Relaxed structures from a DFT study of these cases:
- an O vacancy with 2 N in place of 2 O beside it near the interface of amorphous SiO2 on amorphous InGaZnO4 (model 2)
- an O vacancy near the interface of amorphous SiO2 on amorphous InGaZnO4 (model 2)

They can include metastable forms and reference structures, such as a clean host or a free molecule. Learned potentials proposed many of the starting structures, and made any amorphous part.

A periodic cell (Ga20In20N2O147Si35Zn20, charge -4), relaxed in r2SCAN:
244
Lattice="11 0 0 0 11 0 0 0 26.7144" pbc="T T T"
O 6.986 1.454 0.118
In 0.019 9.007 0.069
O 3.487 9.047 0.131
Zn 8.997 1.096 0.202
In 8.404 5.869 0.152
O 7.206 3.995 0.513
Zn 10.671 3.485 0.619
O 6.695 7.022 0.747
O 6.839 9.618 0.937
O 9.76 10.501 0.964
Ga 2.551 10.525 1.108
O 9.698 7.717 1.205
Zn 2.682 7.578 1.303
Zn 6.096 0.403 1.482
O 9.461 2.353 1.699
O 3.982 6.207 1.651
O 4.236 0.058 1.776
Zn 2.299 2.556 1.782
O 1.405 9.185 1.791
O 0.962 4.043 1.992
O 1.592 0.85 2.094
O 9.049 5.279 2.085
In 8.512 9.18 2.276
Zn 10.55 0.734 2.43
Zn 10.691 6.52 2.365
In 7.856 3.401 2.559
In 5.684 6.703 2.626
O 3.613 3.344 2.84
O 1.496 6.81 2.841
O 6.562 1.812 3.151
In 2.856 5.238 3.183
Ga 4.508 10.2 3.434
O 7.483 7.609 3.456
O 3.552 8.669 3.489
O 8.924 10.796 3.518
O 6.699 5.035 3.629
Ga 1.627 8.57 3.675
O 6.329 10.151 3.715
In 0.036 3.709 3.849
Ga 8.451 5.92 3.852
Zn 4.795 2.337 3.955
O 0.136 1.704 4.161
Zn 1.892 0.853 4.264
O 9.044 4.004 4.367
O 4.412 6.238 4.445
O 10.085 6.589 4.361
O 3.848 0.594 4.455
Ga 7.335 0.597 4.454
O 0.901 10.123 4.533
O 1.619 4.617 5.007
Zn 10.123 0.157 5.101
Zn 6.839 8.638 5.128
Ga 5.707 5.124 5.353
O 4.58 3.577 5.513
Ga 3.619 7.628 5.54
N 1.737 7.85 5.506
O 8.623 1.353 5.603
O 4.932 8.972 5.911
Ga 2.788 3.571 6.067
In 0.281 6.417 6.143
O 6.651 6.747 6.117
O 8.192 9.566 6.123
O 6.168 0.943 6.168
O 2.318 1.775 6.19
In 8.993 3.26 6.414
Ga 1.066 9.458 6.412
In 4.28 0.047 6.488
O 6.981 4.238 6.468
O 10.982 10.988 6.903
O 9.483 5.312 7.075
O 4.049 6.584 7.102
Zn 7.897 0.323 7.242
Zn 6.149 2.636 7.293
O 2.632 9.973 7.307
Ga 0.887 1.509 7.385
O 10.875 3.048 7.389
Ga 7.708 5.845 7.366
Ga 9.351 8.791 7.397
Zn 5.553 7.779 7.489
O 2.851 4.026 7.829
O 8.034 2.247 8.11
N 1.057 6.226 8.219
Ga 2.922 5.843 8.345
O 8.279 7.459 8.397
O 4.469 0.647 8.565
Zn 10.977 4.628 8.565
O 8.555 10.122 8.681
Zn 3.404 2.468 8.849
O 1.692 1.454 9.04
O 5.472 8.817 9.028
O 5.467 3.046 9.058
O 7.133 5.354 9.121
In 3.544 9.768 9.181
Ga 0.78 7.743 9.388
O 2.702 7.853 9.745
Ga 8.641 2.728 9.766
Ga 8.743 6.225 9.849
Ga 5.632 4.651 9.943
O 4.005 5.581 9.917
Zn 10.031 10.579 9.857
In 7.27 8.995 10.044
O 0.679 9.57 10.001
O 10.008 1.532 10.052
O 9.491 4.431 10.139
Ga 0.72 2.068 10.446
O 10.353 7.127 10.386
In 5.282 1.31 10.485
O 3.66 2.625 10.844
O 1.061 3.854 10.872
O 7.475 2.171 11.134
O 3.582 10.686 11.098
Ga 3.66 7.105 11.173
O 7.893 7.178 11.223
O 6.257 10.552 11.287
O 8.938 9.788 11.426
Ga 2.803 4.03 11.567
O 5.91 4.71 11.803
In 1.644 10.175 11.805
Zn 10.632 4.716 11.936
O 5.279 7.733 11.87
O 0.832 1.107 11.99
In 7.878 0.412 12.305
O 2.861 5.8 12.277
In 9.658 7.974 12.297
O 2.762 8.434 12.485
In 4.663 9.618 12.578
Zn 6.939 3.344 12.696
In 6.691 6.397 12.771
O 10.766 6.308 12.966
Zn 1.435 7.16 13.211
O 6.219 1.722 13.416
O 2.697 3.475 13.361
O 0.272 9.113 13.366
O 10.386 3.304 13.601
In 1.18 2.043 13.797
O 8.071 4.55 13.764
O 8.144 7.519 13.906
O 2.064 10.948 13.961
In 3.453 5.162 14.239
O 8.384 10.946 14.193
O 5.296 10.456 14.307
O 5.277 6.29 14.477
Si 9.267 3.869 14.647
Si 0.938 9.997 14.581
Si 5.528 0.988 14.688
O 4.117 1.706 15.107
O 2.145 6.569 15.119
O 10.827 10.996 15.218
Si 9.274 10.575 15.437
Si 8.121 7.85 15.481
O 8.567 2.697 15.566
O 1.641 2.635 15.704
Si 5.266 7.325 15.748
O 4.002 8.322 15.694
O 9.992 4.796 15.82
O 1.446 9.034 15.781
O 9.2 8.996 15.801
O 6.581 8.225 15.863
Si 2.489 7.85 16.049
O 6.407 1.228 16.052
Si 3.168 2.525 16.087
O 3.914 4.071 16.201
O 8.425 6.673 16.542
Si 7.864 1.65 16.575
O 8.801 0.355 16.77
O 5.034 6.351 17.037
Si 9.457 5.589 17.117
Si 4.741 4.821 17.419
O 3.186 1.956 17.601
O 2.468 7.547 17.636
O 6.131 4.105 17.715
O 7.767 2.209 18.101
O 10.575 6.308 18.073
O 8.662 4.666 18.178
O 0.755 0.808 18.362
Si 7.445 3.701 18.57
Si 2.039 1.796 18.71
O 3.821 4.741 18.73
O 1.421 3.209 19.205
Si 2.558 7.934 19.187
O 9.901 9.781 19.23
Si 10.865 0.08 19.518
O 2.996 9.465 19.463
Si 10.847 6.584 19.655
O 1.126 7.555 19.821
O 2.911 1.109 19.9
O 3.647 7.043 19.963
O 7.215 3.796 20.159
Si 3.823 5.463 20.179
O 9.92 1.161 20.293
O 0.102 5.154 20.405
O 9.673 7.444 20.399
Si 2.575 10.65 20.494
Si 1.242 4.007 20.605
Si 9.297 9.014 20.573
O 0.976 10.569 20.6
O 5.226 5.329 20.908
O 7.705 9.084 20.933
O 2.619 4.776 21.001
Si 6.445 4.426 21.434
Si 9.389 0.625 21.741
O 0.962 2.882 21.732
O 7.766 0.571 21.82
O 9.833 10.017 21.788
O 3.229 10.561 21.933
Si 7.25 10.049 22.199
O 5.798 3.202 22.253
O 7.377 5.388 22.294
O 5.661 9.888 22.303
O 10.02 1.562 22.884
Si 4.402 10.603 23.026
Si 0.455 2.29 23.154
O 8.713 7.463 23.33
O 9.674 5.096 23.393
O 4.896 1.073 23.453
Si 8.273 5.908 23.545
Si 5.289 2.62 23.655
O 7.893 9.821 23.669
O 1.362 1.223 23.977
O 3.926 3.352 24.178
O 0.468 3.513 24.177
O 1 6.012 24.28
O 3.815 9.85 24.302
Si 8.858 8.705 24.379
Si 10.807 4.934 24.515
O 6.469 2.864 24.736
O 3.299 7.306 24.816
O 10.331 9.119 24.803
O 7.599 5.675 24.955
Si 2.105 6.374 25.416
Si 4.004 8.666 25.387
O 5.604 8.455 25.459
Si 1.193 1.254 25.628
Si 3.45 3.499 25.728
O 8.128 8.295 25.776
O 2.767 4.944 25.922
O 10.239 4.92 26.039
O 10.758 1.815 26.115
O 2.354 2.353 26.197
O 1.55 10.801 26.215
Si 6.378 2.91 26.374
O 4.76 3.145 26.638
O 1.341 7.167 26.579
Si 6.734 8.395 26.595

A periodic cell (Ga20In20N2O147Si35Zn20, charge -3, net moment 1 μB), relaxed in r2SCAN:
244
Lattice="11 0 0 0 11 0 0 0 26.7144" pbc="T T T"
O 7.01 1.446 0.146
In 8.42 5.837 0.134
In 0.035 9.011 0.066
O 3.514 9.037 0.135
Zn 9.023 1.101 0.197
O 7.227 3.981 0.523
Zn 10.718 3.481 0.615
O 6.724 6.997 0.746
O 6.869 9.594 0.936
O 9.782 10.512 0.983
Ga 2.582 10.521 1.089
O 9.726 7.734 1.233
Zn 2.694 7.562 1.278
Zn 6.124 0.373 1.488
O 3.998 6.197 1.628
O 9.499 2.354 1.699
Zn 2.373 2.565 1.729
O 4.259 0.05 1.778
O 1.425 9.189 1.779
O 1.006 4.034 1.99
O 1.636 0.87 2.069
O 9.072 5.28 2.085
In 8.534 9.181 2.276
Zn 10.602 0.749 2.407
Zn 10.712 6.531 2.379
In 7.896 3.389 2.557
In 5.7 6.67 2.6
O 3.718 3.331 2.768
O 1.522 6.802 2.834
In 2.881 5.198 3.14
O 6.631 1.805 3.185
Ga 4.516 10.198 3.436
O 7.474 7.602 3.45
O 3.573 8.656 3.491
O 6.723 5.022 3.626
Ga 1.649 8.566 3.633
O 8.97 10.756 3.563
O 6.343 10.161 3.688
Ga 8.461 5.92 3.839
Zn 4.854 2.341 3.935
In 0.072 3.754 3.86
O 0.173 1.735 4.144
Zn 1.962 0.939 4.186
O 9.077 4 4.374
O 4.427 6.226 4.424
O 10.081 6.585 4.372
O 3.893 0.61 4.457
Ga 7.384 0.561 4.477
O 1.011 10.197 4.452
O 1.756 4.5 4.877
Zn 10.2 0.212 5.079
Zn 6.775 8.613 5.077
Ga 5.714 5.118 5.335
O 4.615 3.554 5.525
Ga 3.599 7.606 5.504
N 1.706 7.897 5.502
O 8.671 1.329 5.637
O 4.913 8.965 5.882
Ga 2.815 3.543 6.051
O 6.637 6.726 6.131
O 8.014 9.598 6.149
O 6.198 0.975 6.171
O 2.343 1.745 6.212
Ga 1.297 9.611 6.265
In 8.987 3.264 6.41
In 10.936 6.909 6.351
In 4.346 0.072 6.491
O 6.987 4.226 6.455
O 0.051 10.899 6.881
O 4.025 6.598 7.079
O 9.433 5.309 7.154
Zn 7.888 0.354 7.276
Zn 6.13 2.659 7.293
O 2.731 10.018 7.324
Ga 0.897 1.485 7.386
O 10.867 3.015 7.372
Ga 7.643 5.803 7.409
Ga 9.127 8.739 7.367
Zn 5.528 7.796 7.468
O 2.801 4.036 7.811
O 8.018 2.258 8.12
N 1.034 6.298 8.246
Ga 2.888 5.856 8.303
Zn 10.998 4.649 8.459
O 8.14 7.447 8.456
O 4.492 0.662 8.589
O 8.556 10.089 8.673
Zn 3.38 2.491 8.858
O 5.421 3.063 9.042
O 5.464 8.821 9.019
O 1.679 1.454 9.052
O 7.129 5.271 9.158
In 3.577 9.793 9.216
Ga 0.807 7.727 9.502
Ga 8.624 2.743 9.775
O 2.709 7.906 9.793
O 3.993 5.625 9.878
Ga 8.715 6.19 9.877
Zn 9.999 10.56 9.883
Ga 5.583 4.649 9.96
O 0.654 9.569 10.014
O 9.976 1.52 10.054
In 7.238 8.962 10.075
O 9.482 4.421 10.174
Ga 0.684 2.067 10.449
O 10.291 7.163 10.383
In 5.277 1.333 10.495
O 3.67 2.656 10.853
O 1.049 3.843 10.882
O 7.435 2.17 11.122
O 3.564 10.711 11.124
Ga 3.669 7.098 11.181
O 7.866 7.142 11.25
O 6.221 10.555 11.278
O 8.883 9.772 11.429
Ga 2.769 4.014 11.604
O 5.864 4.711 11.817
In 1.627 10.181 11.815
Zn 10.609 4.695 11.945
O 5.279 7.749 11.876
O 0.808 1.112 11.995
In 7.832 0.409 12.305
O 2.874 5.79 12.282
In 9.624 7.964 12.32
O 2.75 8.433 12.5
In 4.63 9.62 12.6
Zn 6.908 3.346 12.698
In 6.666 6.382 12.801
O 10.766 6.306 12.944
Zn 1.423 7.163 13.218
O 6.181 1.721 13.395
O 2.652 3.475 13.389
O 0.242 9.114 13.351
O 10.355 3.308 13.596
O 8.045 4.56 13.743
In 1.135 2.03 13.819
O 8.12 7.511 13.92
O 2.042 10.936 13.955
O 8.368 10.976 14.181
In 3.414 5.155 14.268
O 5.29 10.46 14.309
O 5.241 6.278 14.483
Si 9.239 3.886 14.643
Si 0.908 9.992 14.575
Si 5.504 0.997 14.686
O 4.091 1.713 15.095
O 2.113 6.568 15.118
O 10.804 0.007 15.197
Si 9.249 10.595 15.429
Si 8.094 7.856 15.495
O 8.537 2.72 15.561
O 1.614 2.619 15.716
O 3.966 8.325 15.671
O 9.967 4.827 15.796
Si 5.226 7.324 15.751
O 1.404 9.024 15.77
O 9.165 9.017 15.787
O 6.547 8.216 15.861
O 6.387 1.245 16.039
Si 2.457 7.852 16.049
Si 3.144 2.515 16.094
O 3.877 4.071 16.21
Si 7.841 1.67 16.575
O 8.413 6.692 16.562
O 8.782 0.377 16.759
O 4.969 6.359 17.038
Si 9.455 5.604 17.116
Si 4.737 4.816 17.417
O 3.18 1.935 17.599
O 6.163 4.139 17.62
O 2.44 7.558 17.632
O 7.74 2.22 18.099
O 10.58 6.315 18.063
O 8.677 4.66 18.169
O 0.754 0.796 18.372
Si 7.432 3.725 18.542
Si 2.04 1.781 18.72
O 3.89 4.688 18.77
O 1.428 3.201 19.2
Si 2.553 7.925 19.189
O 9.904 9.774 19.237
Si 10.867 0.071 19.532
O 2.993 9.453 19.474
Si 10.844 6.574 19.654
O 1.131 7.533 19.834
O 2.915 1.097 19.906
O 3.658 7.024 19.925
O 7.152 3.848 20.115
Si 3.825 5.453 20.199
O 9.92 1.15 20.307
O 0.081 5.136 20.39
O 9.671 7.433 20.396
Si 2.577 10.639 20.506
Si 1.23 4.001 20.597
Si 9.299 9.003 20.578
O 0.978 10.562 20.614
O 7.708 9.072 20.94
O 2.595 4.785 20.994
O 5.189 5.345 21.003
Si 6.442 4.442 21.44
O 0.959 2.876 21.727
O 7.773 0.558 21.843
Si 9.395 0.611 21.756
O 9.836 10.002 21.798
O 3.233 10.552 21.945
Si 7.255 10.033 22.207
O 5.856 3.189 22.26
O 7.408 5.394 22.275
O 5.666 9.875 22.307
O 10.032 1.546 22.898
Si 4.413 10.598 23.028
Si 0.467 2.28 23.151
O 8.763 7.444 23.338
O 9.691 5.064 23.392
O 4.911 1.068 23.45
Si 8.298 5.893 23.535
Si 5.325 2.608 23.653
O 7.891 9.79 23.68
O 1.382 1.215 23.972
O 3.966 3.357 24.168
O 0.494 3.499 24.183
O 1.012 6.005 24.273
O 3.84 9.852 24.317
Si 8.879 8.691 24.38
Si 10.827 4.919 24.511
O 6.5 2.834 24.747
O 3.314 7.304 24.815
O 10.341 9.139 24.813
O 7.614 5.654 24.942
Si 2.119 6.369 25.405
Si 4.028 8.658 25.386
O 5.626 8.435 25.465
Si 1.219 1.25 25.619
Si 3.479 3.501 25.711
O 8.16 8.259 25.781
O 2.784 4.94 25.914
O 10.261 4.911 26.04
O 10.788 1.809 26.124
O 2.384 2.351 26.188
O 1.572 10.796 26.211
Si 6.397 2.896 26.38
O 4.781 3.144 26.633
O 1.351 7.162 26.57
Si 6.763 8.37 26.591

A periodic cell (Ga20In20N2O147Si35Zn20, charge -2), relaxed in r2SCAN:
244
Lattice="11 0 0 0 11 0 0 0 26.7144" pbc="T T T"
O 6.984 1.439 0.102
In 8.406 5.815 0.138
O 3.506 9.031 0.149
In 10.997 8.994 0.083
Zn 9.017 1.107 0.221
O 7.23 3.954 0.516
Zn 10.687 3.479 0.617
O 6.697 6.94 0.757
O 6.796 9.52 0.91
O 9.735 10.496 0.98
Zn 5.931 0.24 1.095
Ga 2.531 10.496 1.119
Zn 2.671 7.543 1.279
O 9.689 7.734 1.252
O 9.488 2.354 1.738
Zn 2.324 2.534 1.738
O 3.976 6.189 1.659
O 4.216 0.064 1.781
O 1.402 9.158 1.806
O 0.983 4.03 1.995
O 1.598 0.838 2.117
O 9.058 5.27 2.094
In 8.476 9.188 2.277
Zn 10.691 6.537 2.379
Zn 10.556 0.706 2.45
In 7.862 3.397 2.569
In 5.684 6.677 2.627
O 3.576 3.314 2.883
O 1.501 6.792 2.86
In 2.846 5.215 3.18
O 6.59 1.903 3.283
Ga 4.554 10.219 3.441
O 7.468 7.605 3.459
O 3.583 8.688 3.518
O 8.946 10.775 3.534
O 6.713 5.034 3.639
Ga 1.653 8.563 3.671
O 6.362 10.145 3.745
In 0.024 3.653 3.805
Ga 8.452 5.919 3.848
Zn 4.813 2.352 3.976
O 0.143 1.673 4.204
Zn 1.915 0.853 4.257
Ga 7.357 0.613 4.43
O 9.071 3.991 4.378
O 4.414 6.226 4.43
O 10.074 6.598 4.375
O 3.868 0.597 4.467
O 0.941 10.117 4.539
O 1.571 4.585 5.021
Zn 10.128 0.101 5.127
Zn 6.868 8.638 5.143
Ga 5.699 5.112 5.355
O 4.548 3.59 5.534
Ga 3.643 7.633 5.519
N 1.745 7.834 5.509
O 8.631 1.299 5.635
O 4.96 8.961 5.934
Ga 2.763 3.556 6.092
In 0.311 6.359 6.103
O 6.658 6.71 6.111
O 6.171 0.928 6.217
O 2.328 1.751 6.238
O 8.245 9.523 6.153
In 8.992 3.21 6.409
O 6.984 4.198 6.445
Ga 1.133 9.458 6.391
In 4.296 0.042 6.496
O 10.998 10.912 6.926
O 9.493 5.252 7.057
O 4.047 6.566 7.071
Zn 7.869 0.279 7.257
Zn 6.155 2.624 7.3
Ga 7.721 5.79 7.344
O 2.669 9.969 7.311
Ga 0.885 1.451 7.416
O 10.85 2.971 7.423
Zn 5.57 7.733 7.483
Ga 9.313 8.762 7.494
O 2.812 4.026 7.852
O 8.033 2.214 8.127
N 1.035 6.199 8.186
Ga 2.913 5.865 8.331
O 8.255 7.392 8.377
Zn 10.971 4.592 8.521
O 4.448 0.623 8.589
O 8.456 10.081 8.744
Zn 3.351 2.462 8.867
O 5.415 3.043 9.032
O 5.457 8.756 9.03
O 1.654 1.421 9.096
O 7.157 5.262 9.1
In 3.567 9.719 9.183
Ga 0.711 7.738 9.321
O 2.647 7.836 9.702
Ga 8.62 2.704 9.78
O 4.061 5.659 9.849
Ga 8.722 6.186 9.832
Ga 5.617 4.645 9.919
Zn 9.917 10.549 9.928
O 0.563 9.542 10.023
O 9.494 4.392 10.133
In 7.169 8.971 10.147
O 9.954 1.493 10.184
In 5.286 1.315 10.444
O 10.336 7.069 10.375
Ga 0.685 2.002 10.52
O 3.681 2.599 10.858
O 1.057 3.777 10.947
O 7.381 2.17 11.095
Ga 3.665 7.079 11.148
O 3.538 10.609 11.087
O 7.869 7.149 11.188
O 6.167 10.588 11.289
O 8.818 9.752 11.495
Ga 2.782 3.918 11.659
O 5.876 4.727 11.771
In 1.605 10.098 11.752
Zn 10.607 4.732 11.882
O 5.264 7.806 11.889
O 0.89 1.069 12.088
In 7.747 0.413 12.338
O 2.938 5.697 12.269
In 9.659 7.95 12.277
O 2.718 8.287 12.397
Zn 6.924 3.378 12.664
In 6.677 6.415 12.749
In 4.47 9.624 12.72
O 10.756 6.287 12.956
Zn 1.444 7.058 13.203
O 0.292 9.075 13.333
O 2.694 3.395 13.447
O 6.208 1.791 13.455
O 8.085 4.718 13.545
O 10.363 3.438 13.621
In 1.015 2.096 13.848
O 2.406 10.573 13.826
O 8.936 0.704 13.905
O 8.141 7.585 13.852
O 5.567 10.439 14.236
In 3.486 5.102 14.254
O 5.305 6.221 14.446
Si 1.131 9.882 14.498
Si 9.199 4.079 14.569
Si 5.629 0.97 14.732
O 0.15 0.07 15.05
O 2.182 6.492 15.124
O 4.189 1.556 15.224
Si 9.518 10.972 15.18
Si 8.165 8.099 15.379
O 8.984 9.474 15.395
O 8.318 3.031 15.459
O 1.653 2.475 15.722
Si 5.312 7.241 15.734
O 4.04 8.238 15.656
O 9.876 4.995 15.761
O 1.456 8.93 15.767
O 6.61 8.156 15.855
O 6.599 1.148 16.043
Si 3.183 2.424 16.11
Si 2.529 7.773 16.063
O 3.894 3.998 16.164
O 9.176 0.771 16.539
Si 7.982 1.851 16.497
O 8.859 7.206 16.521
O 5.109 6.232 16.993
Si 9.413 5.811 17.078
Si 4.655 4.751 17.435
O 3.185 1.959 17.654
O 2.544 7.516 17.65
O 5.918 3.901 17.891
O 8.265 5.044 17.929
O 7.951 2.405 18.02
O 10.573 6.16 18.162
O 0.764 0.779 18.393
Si 7.405 3.824 18.531
O 3.631 4.834 18.659
Si 2.034 1.774 18.761
Si 2.574 7.916 19.21
O 9.888 9.764 19.248
O 1.404 3.182 19.25
Si 10.867 0.052 19.547
O 2.999 9.452 19.47
Si 10.86 6.54 19.715
O 1.125 7.537 19.798
O 2.907 1.085 19.947
O 3.638 7.038 20.036
O 7.378 3.869 20.144
Si 3.799 5.446 20.157
O 9.927 1.134 20.326
O 9.685 7.418 20.431
O 0.137 5.141 20.508
Si 2.571 10.617 20.523
Si 9.298 8.986 20.595
O 0.972 10.524 20.624
Si 1.265 3.976 20.657
O 5.265 5.242 20.729
O 2.662 4.72 21.038
O 7.705 9.052 20.952
Si 6.489 4.435 21.381
Si 9.393 0.593 21.771
O 0.987 2.843 21.772
O 9.831 9.984 21.816
O 7.77 0.54 21.856
O 3.213 10.506 21.969
O 5.842 3.218 22.221
Si 7.248 10.016 22.214
O 7.323 5.445 22.29
O 5.658 9.866 22.314
O 10.027 1.523 22.92
Si 4.41 10.599 23.03
Si 0.458 2.257 23.18
O 4.902 1.086 23.404
O 9.621 5.013 23.403
O 8.767 7.42 23.356
Si 8.251 5.884 23.546
Si 5.307 2.627 23.611
O 7.87 9.765 23.694
O 1.373 1.201 24.01
O 3.944 3.353 24.16
O 0.464 3.484 24.206
O 0.945 6.001 24.278
Si 8.862 8.672 24.39
O 3.869 9.891 24.358
Si 10.775 4.898 24.509
O 6.473 2.853 24.721
O 3.228 7.335 24.794
O 10.316 9.131 24.835
O 7.571 5.652 24.957
Si 2.063 6.369 25.396
Si 3.991 8.65 25.385
O 5.578 8.344 25.453
Si 1.205 1.243 25.649
Si 3.457 3.506 25.702
O 8.133 8.221 25.785
O 2.759 4.946 25.893
O 10.225 4.897 26.047
O 10.776 1.806 26.158
O 2.373 2.35 26.215
O 1.546 10.787 26.243
Si 6.378 2.909 26.351
O 4.765 3.155 26.629
O 1.314 7.145 26.588
Si 6.722 8.284 26.567

A periodic cell (Ga20In20N2O147Si35Zn20, charge +2), relaxed in r2SCAN:
244
Lattice="11 0 0 0 11 0 0 0 26.7144" pbc="T T T"
In 8.315 5.648 0.037
O 3.526 9.013 0.059
O 6.957 1.339 0.233
Zn 9.014 1.07 0.256
Zn 10.73 3.443 0.554
O 7.196 3.829 0.555
O 6.596 6.778 0.677
O 6.739 9.355 0.89
Zn 5.858 0.04 1.023
Zn 2.7 7.511 1.021
O 9.712 10.454 1.028
Ga 2.535 10.447 1.052
O 9.724 7.75 1.269
Zn 2.391 2.409 1.713
O 3.758 6.156 1.714
O 1.474 9.009 1.706
O 9.588 2.341 1.873
O 4.194 10.876 1.853
O 1.03 3.97 1.987
O 8.981 5.251 2.039
O 1.628 0.71 2.191
In 8.42 9.103 2.244
Zn 10.585 6.496 2.374
Zn 10.527 0.514 2.502
In 5.584 6.521 2.52
In 7.828 3.316 2.582
O 3.503 3.2 3.019
In 2.694 5.101 3.178
O 7.26 7.564 3.335
O 1.25 6.717 3.402
O 6.586 1.891 3.453
Ga 1.59 8.543 3.462
Ga 4.482 10.157 3.55
In 10.929 3.264 3.604
O 6.624 4.952 3.608
O 8.877 10.626 3.598
Ga 8.276 5.923 3.717
O 3.411 8.644 3.872
O 6.271 10.092 3.851
Zn 4.799 2.312 4.111
Zn 1.923 0.752 4.346
O 0.108 1.355 4.289
O 9.138 3.983 4.328
O 9.718 6.856 4.289
O 4.342 6.154 4.399
Ga 7.329 0.533 4.517
O 3.84 0.516 4.609
O 0.908 9.723 4.667
O 1.432 4.423 4.976
Zn 6.83 8.544 5.08
Zn 9.958 10.767 5.268
Ga 5.666 5.129 5.391
Ga 3.657 7.551 5.54
In 0.138 6.133 5.552
O 8.664 1.223 5.682
O 4.503 3.585 5.704
Ga 2.663 3.531 6.125
O 6.762 6.713 6.06
O 4.942 8.842 6.078
O 8.145 9.539 6.131
O 6.199 0.962 6.294
O 2.263 1.743 6.283
In 9.044 3.155 6.326
O 7.076 4.235 6.354
N 1.496 7.45 6.518
Ga 1.197 9.358 6.484
In 4.454 10.908 6.617
O 9.745 5.141 6.874
O 4.192 6.33 6.955
O 0.002 10.695 7.005
Zn 6.116 2.751 7.233
Ga 7.944 5.796 7.197
O 2.689 10.011 7.309
Zn 7.905 0.543 7.412
Ga 0.846 1.316 7.419
O 10.817 2.81 7.464
Zn 5.513 7.543 7.572
Ga 8.145 8.868 7.807
O 2.444 4.138 7.907
N 1.334 6.781 7.923
O 8.022 2.415 8.134
O 8.938 7.255 8.086
Zn 0.149 4.55 8.309
Ga 3.018 5.919 8.296
O 4.443 0.699 8.653
O 6.46 8.643 8.674
Zn 3.352 2.616 8.857
O 5.353 3.246 8.93
O 8.443 10.354 8.851
O 7.257 5.513 8.956
O 1.718 1.332 9.106
In 2.902 10.365 9.336
Ga 0.971 7.91 9.482
O 4.199 5.905 9.738
Ga 8.72 2.814 9.768
Ga 5.749 4.832 9.808
Ga 8.918 6.311 9.755
O 2.836 8.167 9.794
O 9.629 4.516 9.997
O 0.715 9.758 10.028
Zn 9.917 10.614 10.034
O 10.028 1.581 10.166
In 5.363 1.491 10.442
O 10.557 7.196 10.367
Ga 0.754 2.052 10.543
In 7.002 9.01 10.616
O 3.696 2.695 10.809
O 1.133 3.857 10.812
O 7.428 2.279 11.049
Ga 3.757 7.245 11.176
O 8.034 7.158 11.166
O 3.481 10.788 11.271
O 6.144 10.773 11.366
O 5.977 4.85 11.642
O 8.821 9.811 11.578
Ga 2.818 4.01 11.655
O 5.419 8.009 11.814
Zn 10.699 4.785 11.85
In 1.589 10.18 11.989
O 0.913 1.169 12.137
O 3.078 5.782 12.207
In 7.744 0.554 12.437
In 9.726 7.995 12.351
O 2.818 8.348 12.493
Zn 6.944 3.487 12.623
In 6.767 6.45 12.767
O 10.856 6.343 12.912
In 4.41 9.767 12.892
Zn 1.523 7.109 13.292
O 6.229 1.925 13.445
O 2.627 3.512 13.411
O 0.346 9.115 13.433
O 10.361 3.576 13.546
O 8.088 4.814 13.503
O 9.113 0.833 13.844
O 8.183 7.641 13.841
In 0.95 2.221 13.895
O 2.446 10.576 13.981
O 5.674 10.577 14.245
In 3.509 5.141 14.285
O 5.305 6.316 14.369
Si 9.205 4.189 14.543
Si 5.642 1.117 14.749
Si 1.154 9.913 14.666
O 0.179 0.119 15.139
O 2.206 6.532 15.136
Si 9.538 0.067 15.177
O 4.161 1.64 15.16
O 8.936 9.591 15.287
O 8.358 3.092 15.383
Si 8.182 8.184 15.374
O 4.042 8.287 15.648
O 1.645 2.585 15.72
O 9.852 5.114 15.72
Si 5.321 7.289 15.712
O 6.62 8.2 15.812
O 1.447 8.924 15.892
O 6.586 1.329 16.052
Si 3.174 2.473 16.119
Si 2.559 7.782 16.133
O 3.904 4.032 16.159
O 9.146 0.846 16.518
Si 8.003 1.976 16.492
O 8.93 7.343 16.508
O 5.116 6.248 16.93
Si 9.411 5.912 17.069
Si 4.657 4.789 17.445
O 3.157 1.942 17.627
O 2.617 7.473 17.694
O 5.921 3.944 17.897
O 8.207 5.187 17.878
O 8.036 2.553 17.989
O 10.588 6.169 18.143
O 0.727 0.762 18.365
Si 7.419 3.934 18.523
O 3.612 4.869 18.644
Si 2 1.752 18.741
O 1.374 3.16 19.227
O 9.861 9.735 19.215
Si 2.589 7.886 19.262
Si 10.829 0.03 19.52
O 2.994 9.428 19.487
Si 10.856 6.516 19.713
O 1.13 7.498 19.808
O 2.879 1.065 19.918
O 7.408 3.922 20.131
O 3.641 7.014 20.106
Si 3.764 5.414 20.174
O 9.876 1.093 20.313
O 9.671 7.384 20.413
O 0.096 5.104 20.492
Si 2.53 10.606 20.505
Si 1.224 3.942 20.637
Si 9.272 8.948 20.555
O 0.933 10.508 20.599
O 5.213 5.138 20.744
O 7.675 8.996 20.899
O 2.617 4.681 21.03
Si 6.492 4.422 21.372
Si 9.352 0.535 21.753
O 0.95 2.808 21.765
O 9.787 9.927 21.801
O 7.731 0.475 21.871
O 3.14 10.525 21.969
O 7.292 5.5 22.236
O 5.599 9.814 22.216
Si 7.195 9.944 22.153
O 5.949 3.197 22.279
O 9.998 1.451 22.915
Si 4.389 10.569 22.956
Si 0.422 2.188 23.148
O 4.915 1.032 23.372
O 9.552 4.873 23.385
O 8.852 7.319 23.39
Si 8.228 5.821 23.5
Si 5.342 2.557 23.608
O 7.751 9.62 23.657
O 1.334 1.134 24.012
O 3.972 3.279 24.175
O 0.432 3.386 24.228
O 0.885 5.915 24.233
O 3.87 9.845 24.299
Si 8.81 8.612 24.355
Si 10.724 4.8 24.464
O 6.461 2.702 24.791
O 3.169 7.273 24.768
O 10.222 9.2 24.813
O 7.489 5.561 24.889
Si 2.012 6.275 25.328
Si 3.985 8.589 25.276
O 5.556 8.228 25.385
Si 1.159 1.189 25.63
Si 3.44 3.43 25.688
O 8.126 8.106 25.781
O 2.724 4.871 25.869
O 10.189 4.829 26.025
O 10.745 1.748 26.209
O 2.346 2.272 26.242
O 1.476 10.729 26.259
Si 6.325 2.78 26.398
O 1.254 7.048 26.545
Si 6.685 8.142 26.505
O 4.715 3.069 26.681
In 10.924 8.952 26.707
